Relaxed structures from a DFT study of an adlayer of CO on N-terminated ε-TaN(10-11)

They can include metastable forms and reference structures, such as a clean host or a free molecule. Learned potentials proposed many of the starting structures, and made any amorphous part.

A slab (C13N48O13Ta48), relaxed in rev-vdW-DF2 with the first 56 atoms held:
122
Lattice="10.7408 0 0 0 10.4199 0 0 0 25" pbc="T T F"
N 3.712 1.023 6
N 9.083 3.628 6
N 3.712 6.233 6
N 9.083 8.838 6
Ta 5.541 0 6.553
Ta 0.17 2.605 6.553
Ta 5.541 5.21 6.553
Ta 0.17 7.815 6.553
Ta 2.224 0 6.961
N 7.594 0.559 6.961
Ta 7.594 2.605 6.961
N 2.224 3.164 6.961
Ta 2.224 5.21 6.961
N 7.594 5.769 6.961
Ta 7.594 7.815 6.961
N 2.224 8.374 6.961
Ta 9.648 0 7.369
Ta 4.277 2.605 7.369
Ta 9.648 5.21 7.369
Ta 4.277 7.815 7.369
N 0.735 1.023 7.922
N 6.106 3.628 7.922
N 0.735 6.233 7.922
N 6.106 8.838 7.922
N 5.292 1.023 8.447
N 10.662 3.628 8.447
N 5.292 6.233 8.447
N 10.662 8.838 8.447
Ta 7.12 0 9
Ta 1.75 2.605 9
Ta 7.12 5.21 9
Ta 1.75 7.815 9
Ta 3.803 0 9.408
N 9.174 0.559 9.408
Ta 9.174 2.605 9.408
N 3.803 3.164 9.408
Ta 3.803 5.21 9.408
N 9.174 5.769 9.408
Ta 9.174 7.815 9.408
N 3.803 8.374 9.408
Ta 0.486 0 9.816
Ta 5.857 2.605 9.816
Ta 0.486 5.21 9.816
Ta 5.857 7.815 9.816
N 2.315 1.023 10.369
N 7.685 3.628 10.369
N 2.315 6.233 10.369
N 7.685 8.838 10.369
N 6.872 1.023 10.894
N 1.501 3.628 10.894
N 6.872 6.233 10.894
N 1.501 8.838 10.894
Ta 8.7 0 11.447
Ta 3.33 2.605 11.447
Ta 8.7 5.21 11.447
Ta 3.33 7.815 11.447
N 0.012 0.57 11.843
Ta 5.371 5.211 11.818
N 0.025 5.774 11.82
Ta 0.011 7.804 11.832
N 5.379 8.378 11.85
Ta 5.378 10.41 11.825
Ta 0.008 2.609 11.862
N 5.388 3.176 11.851
Ta 7.447 2.6 12.281
Ta 2.077 5.204 12.27
Ta 7.441 7.828 12.275
Ta 2.067 10.418 12.269
N 3.898 1.01 12.754
N 9.267 3.612 12.829
N 3.915 6.218 12.801
N 9.276 8.83 12.771
N 8.426 6.211 13.311
N 8.425 0.962 13.359
N 3.057 3.564 13.377
N 3.036 8.797 13.366
Ta 4.956 2.506 13.913
Ta 10.31 5.16 13.877
Ta 10.337 10.36 13.9
Ta 4.961 7.76 13.957
N 1.578 5.756 14.242
N 1.597 0.573 14.261
N 6.956 3.156 14.25
N 6.981 8.366 14.273
Ta 1.538 7.787 14.357
Ta 6.934 10.405 14.396
Ta 1.597 2.594 14.451
Ta 7.067 5.181 14.469
Ta 8.989 7.791 14.741
Ta 3.596 10.416 14.696
Ta 8.953 2.485 14.803
Ta 3.628 5.143 14.757
N 5.404 6.08 15.041
N 5.308 0.945 15.127
N 10.7 8.816 15.103
N 10.694 3.709 15.385
C 9.454 5.921 15.664
C 4.859 8.251 16.048
C 4.538 3.713 16.061
C 9.869 1.127 16.16
C 2.178 2.399 16.522
C 1.392 7.534 16.538
C 7.149 10.282 16.54
C 8.154 2.556 16.742
C 10.556 4.15 16.725
C 7.111 5.173 16.653
C 2.877 10.071 16.689
C 3.132 5.377 16.806
O 9.885 5.392 16.841
C 8.708 7.885 16.859
O 5.034 3.234 17.008
O 10.308 0.593 17.102
O 5.014 8.248 17.199
O 2.53 2.312 17.614
O 0.176 3.612 17.735
O 1.193 7.587 17.662
O 7.13 10.31 17.688
O 7.828 2.542 17.849
O 7.055 5.368 17.778
O 2.579 9.97 17.794
O 3.022 5.396 17.952
O 8.694 7.823 18.003

A slab (C13N48O13Ta48), relaxed in rev-vdW-DF2 with the first 56 atoms held:
122
Lattice="10.7408 0 0 0 10.4199 0 0 0 25" pbc="T T F"
N 3.712 1.023 6
N 9.083 3.628 6
N 3.712 6.233 6
N 9.083 8.838 6
Ta 5.541 0 6.553
Ta 0.17 2.605 6.553
Ta 5.541 5.21 6.553
Ta 0.17 7.815 6.553
Ta 2.224 0 6.961
N 7.594 0.559 6.961
Ta 7.594 2.605 6.961
N 2.224 3.164 6.961
Ta 2.224 5.21 6.961
N 7.594 5.769 6.961
Ta 7.594 7.815 6.961
N 2.224 8.374 6.961
Ta 9.648 0 7.369
Ta 4.277 2.605 7.369
Ta 9.648 5.21 7.369
Ta 4.277 7.815 7.369
N 0.735 1.023 7.922
N 6.106 3.628 7.922
N 0.735 6.233 7.922
N 6.106 8.838 7.922
N 5.292 1.023 8.447
N 10.662 3.628 8.447
N 5.292 6.233 8.447
N 10.662 8.838 8.447
Ta 7.12 0 9
Ta 1.75 2.605 9
Ta 7.12 5.21 9
Ta 1.75 7.815 9
Ta 3.803 0 9.408
N 9.174 0.559 9.408
Ta 9.174 2.605 9.408
N 3.803 3.164 9.408
Ta 3.803 5.21 9.408
N 9.174 5.769 9.408
Ta 9.174 7.815 9.408
N 3.803 8.374 9.408
Ta 0.486 0 9.816
Ta 5.857 2.605 9.816
Ta 0.486 5.21 9.816
Ta 5.857 7.815 9.816
N 2.315 1.023 10.369
N 7.685 3.628 10.369
N 2.315 6.233 10.369
N 7.685 8.838 10.369
N 6.872 1.023 10.894
N 1.501 3.628 10.894
N 6.872 6.233 10.894
N 1.501 8.838 10.894
Ta 8.7 0 11.447
Ta 3.33 2.605 11.447
Ta 8.7 5.21 11.447
Ta 3.33 7.815 11.447
Ta 5.371 0.001 11.818
N 0.025 0.564 11.82
Ta 0.011 2.594 11.832
N 5.379 3.168 11.85
Ta 5.378 5.2 11.825
N 0.012 5.78 11.843
Ta 0.008 7.819 11.862
N 5.388 8.386 11.851
Ta 7.44 2.619 12.275
Ta 2.066 5.208 12.269
Ta 7.447 7.81 12.281
Ta 2.077 10.413 12.27
N 3.915 1.008 12.801
N 9.276 3.621 12.772
N 3.897 6.22 12.754
N 9.267 8.822 12.829
N 8.425 1.002 13.31
N 3.035 3.587 13.366
N 8.424 6.172 13.359
N 3.057 8.774 13.377
Ta 10.337 5.151 13.9
Ta 4.956 7.715 13.913
Ta 10.31 10.371 13.877
Ta 4.96 2.549 13.957
N 1.578 0.545 14.241
N 6.981 3.157 14.274
N 1.595 5.783 14.261
N 6.955 8.368 14.25
Ta 1.537 2.577 14.357
Ta 6.934 5.195 14.396
Ta 1.597 7.804 14.451
Ta 7.067 10.391 14.471
Ta 8.989 2.582 14.741
Ta 3.594 5.206 14.696
Ta 8.952 7.695 14.802
Ta 3.627 10.353 14.758
N 5.402 0.872 15.042
N 10.701 3.606 15.104
N 5.305 6.155 15.127
N 10.694 8.919 15.384
C 9.445 0.709 15.662
C 4.849 3.047 16.046
C 4.542 8.924 16.06
C 9.86 6.335 16.162
C 1.391 2.312 16.536
C 7.141 5.078 16.541
C 2.178 7.609 16.522
C 2.853 4.858 16.68
C 8.153 7.776 16.742
C 10.555 9.362 16.724
C 7.105 10.395 16.654
C 3.127 0.155 16.806
O 9.876 0.179 16.84
C 8.714 2.69 16.86
O 5.039 8.445 17.006
O 10.294 5.8 17.105
O 5 3.046 17.198
O 2.533 7.521 17.613
O 1.193 2.361 17.66
O 7.116 5.11 17.689
O 0.182 8.828 17.733
O 7.045 0.178 17.778
O 2.538 4.761 17.78
O 7.827 7.764 17.849
O 3.013 0.168 17.952
O 8.706 2.635 18.004

A slab (C13N48O13Ta48), relaxed in rev-vdW-DF2 with the first 56 atoms held:
122
Lattice="10.7408 0 0 0 10.4199 0 0 0 25" pbc="T T F"
N 3.712 1.023 6
N 9.083 3.628 6
N 3.712 6.233 6
N 9.083 8.838 6
Ta 5.541 0 6.553
Ta 0.17 2.605 6.553
Ta 5.541 5.21 6.553
Ta 0.17 7.815 6.553
Ta 2.224 0 6.961
N 7.594 0.559 6.961
Ta 7.594 2.605 6.961
N 2.224 3.164 6.961
Ta 2.224 5.21 6.961
N 7.594 5.769 6.961
Ta 7.594 7.815 6.961
N 2.224 8.374 6.961
Ta 9.648 0 7.369
Ta 4.277 2.605 7.369
Ta 9.648 5.21 7.369
Ta 4.277 7.815 7.369
N 0.735 1.023 7.922
N 6.106 3.628 7.922
N 0.735 6.233 7.922
N 6.106 8.838 7.922
N 5.292 1.023 8.447
N 10.662 3.628 8.447
N 5.292 6.233 8.447
N 10.662 8.838 8.447
Ta 7.12 0 9
Ta 1.75 2.605 9
Ta 7.12 5.21 9
Ta 1.75 7.815 9
Ta 3.803 0 9.408
N 9.174 0.559 9.408
Ta 9.174 2.605 9.408
N 3.803 3.164 9.408
Ta 3.803 5.21 9.408
N 9.174 5.769 9.408
Ta 9.174 7.815 9.408
N 3.803 8.374 9.408
Ta 0.486 0 9.816
Ta 5.857 2.605 9.816
Ta 0.486 5.21 9.816
Ta 5.857 7.815 9.816
N 2.315 1.023 10.369
N 7.685 3.628 10.369
N 2.315 6.233 10.369
N 7.685 8.838 10.369
N 6.872 1.023 10.894
N 1.501 3.628 10.894
N 6.872 6.233 10.894
N 1.501 8.838 10.894
Ta 8.7 0 11.447
Ta 3.33 2.605 11.447
Ta 8.7 5.21 11.447
Ta 3.33 7.815 11.447
N 0.02 0.582 11.839
Ta 5.374 5.201 11.83
Ta 0.006 7.811 11.842
N 5.383 8.383 11.832
Ta 5.38 10.419 11.839
Ta 0.008 2.62 11.868
N 5.389 3.157 11.853
N 0.014 5.767 11.854
Ta 2.082 0.003 12.267
Ta 7.448 2.611 12.277
Ta 2.071 5.208 12.274
Ta 7.452 7.815 12.258
N 3.911 1.005 12.81
N 9.279 3.636 12.837
N 3.9 6.221 12.787
N 9.28 8.852 12.783
N 3.088 3.581 13.344
N 8.434 6.205 13.342
N 8.438 0.982 13.355
N 3.048 8.779 13.361
Ta 4.942 2.551 13.909
Ta 10.324 5.221 13.891
Ta 4.975 7.76 13.894
Ta 10.358 10.377 13.899
N 1.588 0.566 14.23
N 6.958 8.412 14.214
N 6.929 3.152 14.251
N 1.575 5.75 14.26
Ta 6.934 10.389 14.297
Ta 1.683 2.575 14.423
Ta 6.96 5.201 14.377
Ta 1.553 7.793 14.386
Ta 3.655 5.157 14.747
Ta 9.015 7.814 14.728
Ta 8.926 2.558 14.787
Ta 3.543 10.326 14.802
N 5.364 6.247 15.068
N 10.729 8.853 15.107
N 5.314 1.014 15.266
N 0.022 3.697 15.428
C 4.662 3.832 16.057
C 4.447 8.911 16.146
C 9.665 1.101 16.153
C 9.581 6.439 16.202
C 6.244 0.658 16.256
C 2.402 2.407 16.403
C 7.087 5.487 16.522
C 1.579 7.603 16.544
C 8.344 8.504 16.65
C 8.205 2.864 16.748
C 0.144 3.662 16.682
C 2.655 10.184 16.69
C 3.128 5.353 16.79
O 5.171 3.344 16.992
O 10.035 0.582 17.134
O 4.84 8.38 17.11
O 9.89 5.916 17.207
O 6.214 0.698 17.453
O 2.699 2.4 17.527
O 6.98 5.711 17.643
O 1.446 7.642 17.681
O 8.036 8.694 17.737
O 0.256 3.579 17.83
O 2.263 10.149 17.774
O 7.958 2.933 17.87
O 2.98 5.313 17.931

A slab (C13N48O13Ta48), relaxed in rev-vdW-DF2 with the first 56 atoms held:
122
Lattice="10.7408 0 0 0 10.4199 0 0 0 25" pbc="T T F"
N 3.712 1.023 6
N 9.083 3.628 6
N 3.712 6.233 6
N 9.083 8.838 6
Ta 5.541 0 6.553
Ta 0.17 2.605 6.553
Ta 5.541 5.21 6.553
Ta 0.17 7.815 6.553
Ta 2.224 0 6.961
N 7.594 0.559 6.961
Ta 7.594 2.605 6.961
N 2.224 3.164 6.961
Ta 2.224 5.21 6.961
N 7.594 5.769 6.961
Ta 7.594 7.815 6.961
N 2.224 8.374 6.961
Ta 9.648 0 7.369
Ta 4.277 2.605 7.369
Ta 9.648 5.21 7.369
Ta 4.277 7.815 7.369
N 0.735 1.023 7.922
N 6.106 3.628 7.922
N 0.735 6.233 7.922
N 6.106 8.838 7.922
N 5.292 1.023 8.447
N 10.662 3.628 8.447
N 5.292 6.233 8.447
N 10.662 8.838 8.447
Ta 7.12 0 9
Ta 1.75 2.605 9
Ta 7.12 5.21 9
Ta 1.75 7.815 9
Ta 3.803 0 9.408
N 9.174 0.559 9.408
Ta 9.174 2.605 9.408
N 3.803 3.164 9.408
Ta 3.803 5.21 9.408
N 9.174 5.769 9.408
Ta 9.174 7.815 9.408
N 3.803 8.374 9.408
Ta 0.486 0 9.816
Ta 5.857 2.605 9.816
Ta 0.486 5.21 9.816
Ta 5.857 7.815 9.816
N 2.315 1.023 10.369
N 7.685 3.628 10.369
N 2.315 6.233 10.369
N 7.685 8.838 10.369
N 6.872 1.023 10.894
N 1.501 3.628 10.894
N 6.872 6.233 10.894
N 1.501 8.838 10.894
Ta 8.7 0 11.447
Ta 3.33 2.605 11.447
Ta 8.7 5.21 11.447
Ta 3.33 7.815 11.447
Ta 5.371 0 11.821
N 0.018 0.572 11.845
N 5.387 3.168 11.846
Ta 5.376 5.203 11.826
N 0.024 5.774 11.82
Ta 0.01 7.805 11.83
N 5.38 8.385 11.84
Ta 0.006 2.61 11.861
Ta 2.075 0.001 12.278
Ta 7.447 2.605 12.28
Ta 2.075 5.202 12.271
Ta 7.446 7.831 12.272
N 3.903 1.003 12.777
N 9.266 3.615 12.831
N 3.911 6.218 12.789
N 9.275 8.832 12.772
N 8.415 6.212 13.312
N 8.425 0.966 13.356
N 3.054 3.562 13.373
N 3.047 8.777 13.374
Ta 4.954 2.52 13.91
Ta 10.304 5.164 13.879
Ta 4.995 7.743 13.909
Ta 10.338 10.365 13.901
N 1.588 0.587 14.243
N 6.955 3.169 14.242
N 1.577 5.749 14.243
N 6.974 8.381 14.274
Ta 6.931 0 14.405
Ta 7.021 5.197 14.446
Ta 1.535 7.78 14.36
Ta 1.592 2.599 14.453
Ta 3.651 5.157 14.748
Ta 8.984 7.794 14.739
Ta 8.954 2.485 14.798
Ta 3.598 10.356 14.788
N 5.327 0.978 15.12
N 5.4 6.193 15.077
N 10.694 8.819 15.103
N 10.679 3.706 15.389
C 9.451 5.926 15.667
C 4.564 3.771 16.078
C 4.483 8.915 16.126
C 9.821 1.118 16.176
C 2.182 2.502 16.526
C 1.407 7.575 16.541
C 7.133 10.296 16.548
C 7.073 5.218 16.631
C 8.138 2.597 16.732
C 10.527 4.143 16.73
C 2.726 10.228 16.703
C 3.159 5.447 16.793
O 9.877 5.4 16.842
C 8.692 7.896 16.856
O 5.039 3.265 17.02
O 10.231 0.578 17.126
O 4.879 8.367 17.081
O 2.527 2.465 17.623
O 0.112 3.592 17.744
O 1.205 7.647 17.664
O 7.108 10.331 17.695
O 7.798 2.583 17.834
O 7.022 5.415 17.756
O 2.346 10.148 17.788
O 3.047 5.477 17.938
O 8.668 7.838 17.999

A slab (C14N48O14Ta48), relaxed in rev-vdW-DF2 with the first 56 atoms held:
124
Lattice="10.7408 0 0 0 10.4199 0 0 0 25" pbc="T T F"
N 3.712 1.023 6
N 9.083 3.628 6
N 3.712 6.233 6
N 9.083 8.838 6
Ta 5.541 0 6.553
Ta 0.17 2.605 6.553
Ta 5.541 5.21 6.553
Ta 0.17 7.815 6.553
Ta 2.224 0 6.961
N 7.594 0.559 6.961
Ta 7.594 2.605 6.961
N 2.224 3.164 6.961
Ta 2.224 5.21 6.961
N 7.594 5.769 6.961
Ta 7.594 7.815 6.961
N 2.224 8.374 6.961
Ta 9.648 0 7.369
Ta 4.277 2.605 7.369
Ta 9.648 5.21 7.369
Ta 4.277 7.815 7.369
N 0.735 1.023 7.922
N 6.106 3.628 7.922
N 0.735 6.233 7.922
N 6.106 8.838 7.922
N 5.292 1.023 8.447
N 10.662 3.628 8.447
N 5.292 6.233 8.447
N 10.662 8.838 8.447
Ta 7.12 0 9
Ta 1.75 2.605 9
Ta 7.12 5.21 9
Ta 1.75 7.815 9
Ta 3.803 0 9.408
N 9.174 0.559 9.408
Ta 9.174 2.605 9.408
N 3.803 3.164 9.408
Ta 3.803 5.21 9.408
N 9.174 5.769 9.408
Ta 9.174 7.815 9.408
N 3.803 8.374 9.408
Ta 0.486 0 9.816
Ta 5.857 2.605 9.816
Ta 0.486 5.21 9.816
Ta 5.857 7.815 9.816
N 2.315 1.023 10.369
N 7.685 3.628 10.369
N 2.315 6.233 10.369
N 7.685 8.838 10.369
N 6.872 1.023 10.894
N 1.501 3.628 10.894
N 6.872 6.233 10.894
N 1.501 8.838 10.894
Ta 8.7 0 11.447
Ta 3.33 2.605 11.447
Ta 8.7 5.21 11.447
Ta 3.33 7.815 11.447
Ta 5.368 0.002 11.811
N 5.382 3.167 11.849
Ta 5.381 5.197 11.823
N 0.017 5.789 11.821
N 5.383 8.386 11.843
N 0.02 0.567 11.857
Ta 0.013 2.605 11.873
Ta 0.014 7.82 11.868
Ta 7.443 2.615 12.274
Ta 2.068 5.197 12.26
Ta 7.447 7.83 12.266
Ta 2.073 10.413 12.277
N 3.898 6.214 12.744
N 3.904 1.002 12.785
N 9.264 3.62 12.815
N 9.273 8.834 12.828
N 8.453 0.988 13.343
N 8.402 6.203 13.324
N 3.046 3.579 13.371
N 3.075 8.777 13.365
Ta 10.304 5.167 13.872
Ta 4.962 7.711 13.903
Ta 10.326 10.41 13.899
Ta 4.949 2.534 13.954
N 6.973 3.163 14.236
N 6.928 8.35 14.248
N 1.576 0.561 14.257
N 1.581 5.733 14.25
Ta 1.597 2.592 14.432
Ta 6.967 5.195 14.416
Ta 1.654 7.747 14.401
Ta 7.011 10.399 14.408
Ta 3.6 5.204 14.69
Ta 8.963 2.524 14.78
Ta 8.874 7.738 14.76
Ta 3.6 10.327 14.774
N 5.371 0.862 15.045
N 5.333 6.156 15.104
N 10.712 3.723 15.385
N 10.72 8.819 15.421
C 9.536 5.949 15.688
C 9.908 1.124 16.026
C 4.954 2.96 16.051
C 4.613 8.922 16.057
C 2.26 7.428 16.418
C 2.151 2.378 16.507
C 7.339 10.317 16.523
C 6.976 5.058 16.597
C 10.603 4.157 16.726
C 10.722 8.737 16.685
C 2.891 10.197 16.749
C 8.294 2.588 16.76
C 3.206 4.927 16.761
O 9.949 5.438 16.85
C 8.218 7.637 16.757
O 10.392 0.687 17.019
O 5.114 8.451 17.004
O 5.139 2.899 17.192
O 2.463 2.301 17.611
O 2.468 7.408 17.558
O 0.201 3.627 17.741
O 6.874 5.141 17.731
O 7.395 10.345 17.672
O 0.01 8.573 17.829
O 8.077 2.535 17.893
O 3.149 4.846 17.905
O 7.999 7.542 17.882
O 2.625 10.076 17.863

A slab (C14N48O14Ta48), relaxed in rev-vdW-DF2 with the first 56 atoms held:
124
Lattice="10.7408 0 0 0 10.4199 0 0 0 25" pbc="T T F"
N 3.712 1.023 6
N 9.083 3.628 6
N 3.712 6.233 6
N 9.083 8.838 6
Ta 5.541 0 6.553
Ta 0.17 2.605 6.553
Ta 5.541 5.21 6.553
Ta 0.17 7.815 6.553
Ta 2.224 0 6.961
N 7.594 0.559 6.961
Ta 7.594 2.605 6.961
N 2.224 3.164 6.961
Ta 2.224 5.21 6.961
N 7.594 5.769 6.961
Ta 7.594 7.815 6.961
N 2.224 8.374 6.961
Ta 9.648 0 7.369
Ta 4.277 2.605 7.369
Ta 9.648 5.21 7.369
Ta 4.277 7.815 7.369
N 0.735 1.023 7.922
N 6.106 3.628 7.922
N 0.735 6.233 7.922
N 6.106 8.838 7.922
N 5.292 1.023 8.447
N 10.662 3.628 8.447
N 5.292 6.233 8.447
N 10.662 8.838 8.447
Ta 7.12 0 9
Ta 1.75 2.605 9
Ta 7.12 5.21 9
Ta 1.75 7.815 9
Ta 3.803 0 9.408
N 9.174 0.559 9.408
Ta 9.174 2.605 9.408
N 3.803 3.164 9.408
Ta 3.803 5.21 9.408
N 9.174 5.769 9.408
Ta 9.174 7.815 9.408
N 3.803 8.374 9.408
Ta 0.486 0 9.816
Ta 5.857 2.605 9.816
Ta 0.486 5.21 9.816
Ta 5.857 7.815 9.816
N 2.315 1.023 10.369
N 7.685 3.628 10.369
N 2.315 6.233 10.369
N 7.685 8.838 10.369
N 6.872 1.023 10.894
N 1.501 3.628 10.894
N 6.872 6.233 10.894
N 1.501 8.838 10.894
Ta 8.7 0 11.447
Ta 3.33 2.605 11.447
Ta 8.7 5.21 11.447
Ta 3.33 7.815 11.447
Ta 5.371 0.008 11.815
N 5.387 3.161 11.848
Ta 5.368 5.196 11.812
N 5.383 8.393 11.839
N 0.014 0.57 11.862
Ta 0.022 2.601 11.859
N 0.015 5.78 11.853
Ta 0.009 7.822 11.869
Ta 7.453 2.608 12.287
Ta 2.078 5.208 12.254
Ta 7.442 7.818 12.263
Ta 2.068 10.413 12.27
N 3.898 6.226 12.737
N 3.9 1.001 12.783
N 9.288 3.632 12.775
N 9.264 8.83 12.828
N 3.097 3.604 13.346
N 8.462 1.003 13.358
N 8.372 6.181 13.362
N 3.071 8.782 13.353
Ta 10.35 5.185 13.871
Ta 4.951 7.743 13.89
Ta 10.284 10.404 13.927
Ta 4.947 2.514 13.967
N 1.571 0.52 14.234
N 1.581 5.757 14.242
N 6.942 8.385 14.232
N 6.932 3.133 14.257
Ta 1.743 2.525 14.388
Ta 6.832 5.177 14.42
Ta 1.636 7.777 14.392
Ta 7.012 10.413 14.391
Ta 3.577 5.232 14.695
Ta 8.899 7.758 14.746
Ta 3.574 10.304 14.795
Ta 8.935 2.769 14.874
N 5.355 0.828 15.056
N 5.273 6.226 15.115
N 10.726 8.799 15.338
N 0.247 3.651 15.421
C 8.741 4.836 15.438
O 9.596 5.879 15.712
C 9.982 1.173 15.95
C 4.959 2.813 16.097
C 4.505 8.905 16.121
C 2.283 2.348 16.438
C 1.988 7.414 16.476
C 10.132 8.646 16.519
C 7.314 10.262 16.535
C 0.27 4.036 16.613
C 6.601 4.921 16.615
C 7.939 7.506 16.638
C 2.747 10.16 16.728
C 3.306 4.97 16.779
O 10.562 0.887 16.947
C 8.338 2.585 16.863
O 4.948 8.398 17.077
O 5.102 2.685 17.237
O 2.401 2.357 17.59
O 2.075 7.351 17.623
O 0.284 4.389 17.714
O 6.526 5.031 17.75
O 7.634 7.488 17.743
O 10.279 8.702 17.697
O 7.377 10.305 17.68
O 2.427 10.056 17.829
O 3.309 4.882 17.926
O 8.199 2.547 18.008

A slab (C14N48O14Ta48), relaxed in rev-vdW-DF2 with the first 56 atoms held:
124
Lattice="10.7408 0 0 0 10.4199 0 0 0 25" pbc="T T F"
N 3.712 1.023 6
N 9.083 3.628 6
N 3.712 6.233 6
N 9.083 8.838 6
Ta 5.541 0 6.553
Ta 0.17 2.605 6.553
Ta 5.541 5.21 6.553
Ta 0.17 7.815 6.553
Ta 2.224 0 6.961
N 7.594 0.559 6.961
Ta 7.594 2.605 6.961
N 2.224 3.164 6.961
Ta 2.224 5.21 6.961
N 7.594 5.769 6.961
Ta 7.594 7.815 6.961
N 2.224 8.374 6.961
Ta 9.648 0 7.369
Ta 4.277 2.605 7.369
Ta 9.648 5.21 7.369
Ta 4.277 7.815 7.369
N 0.735 1.023 7.922
N 6.106 3.628 7.922
N 0.735 6.233 7.922
N 6.106 8.838 7.922
N 5.292 1.023 8.447
N 10.662 3.628 8.447
N 5.292 6.233 8.447
N 10.662 8.838 8.447
Ta 7.12 0 9
Ta 1.75 2.605 9
Ta 7.12 5.21 9
Ta 1.75 7.815 9
Ta 3.803 0 9.408
N 9.174 0.559 9.408
Ta 9.174 2.605 9.408
N 3.803 3.164 9.408
Ta 3.803 5.21 9.408
N 9.174 5.769 9.408
Ta 9.174 7.815 9.408
N 3.803 8.374 9.408
Ta 0.486 0 9.816
Ta 5.857 2.605 9.816
Ta 0.486 5.21 9.816
Ta 5.857 7.815 9.816
N 2.315 1.023 10.369
N 7.685 3.628 10.369
N 2.315 6.233 10.369
N 7.685 8.838 10.369
N 6.872 1.023 10.894
N 1.501 3.628 10.894
N 6.872 6.233 10.894
N 1.501 8.838 10.894
Ta 8.7 0 11.447
Ta 3.33 2.605 11.447
Ta 8.7 5.21 11.447
Ta 3.33 7.815 11.447
N 0.019 0.568 11.844
Ta 5.381 5.2 11.833
N 0.022 5.777 11.817
Ta 0.009 7.807 11.826
N 5.384 8.393 11.842
Ta 5.381 0.007 11.862
Ta 0.008 2.606 11.856
N 5.388 3.167 11.852
Ta 2.075 0.007 12.27
Ta 7.443 2.6 12.278
Ta 2.074 5.21 12.266
Ta 7.449 7.829 12.268
N 3.902 1.008 12.822
N 9.266 3.612 12.822
N 3.904 6.226 12.771
N 9.276 8.825 12.769
N 8.417 6.206 13.315
N 8.444 0.965 13.356
N 3.057 3.577 13.364
N 3.042 8.775 13.368
Ta 4.93 2.571 13.906
Ta 10.31 5.162 13.873
Ta 4.984 7.755 13.902
Ta 10.324 10.353 13.905
N 1.569 0.569 14.228
N 6.941 3.156 14.245
N 1.581 5.762 14.236
N 6.98 8.368 14.258
Ta 1.619 2.59 14.447
Ta 7.008 5.193 14.432
Ta 1.533 7.79 14.372
Ta 7.02 10.382 14.416
Ta 3.631 5.203 14.719
Ta 8.966 2.503 14.783
Ta 8.985 7.784 14.755
Ta 3.515 10.313 14.791
N 5.387 6.196 15.063
N 10.69 8.819 15.113
N 5.335 1.035 15.441
N 10.722 3.704 15.37
C 9.507 5.918 15.678
C 4.551 3.704 15.917
C 9.94 1.183 16.131
C 4.464 8.837 16.064
C 7.583 10.157 16.447
C 2.229 2.444 16.508
C 1.422 7.497 16.543
C 7.073 5.173 16.62
C 5.265 1.001 16.709
C 8.186 2.577 16.731
C 10.597 4.135 16.714
C 2.639 10.1 16.669
C 3.236 5.416 16.79
O 9.921 5.372 16.844
O 5.062 3.341 16.935
C 8.718 7.703 16.859
O 10.411 0.691 17.077
O 4.903 8.378 17.054
O 2.61 2.38 17.594
O 7.769 10.143 17.59
O 0.226 3.594 17.718
O 7.032 5.338 17.75
O 1.227 7.501 17.668
O 7.87 2.536 17.84
O 2.299 10.021 17.771
O 5.252 0.834 17.854
O 3.206 5.402 17.939
O 8.722 7.572 17.998
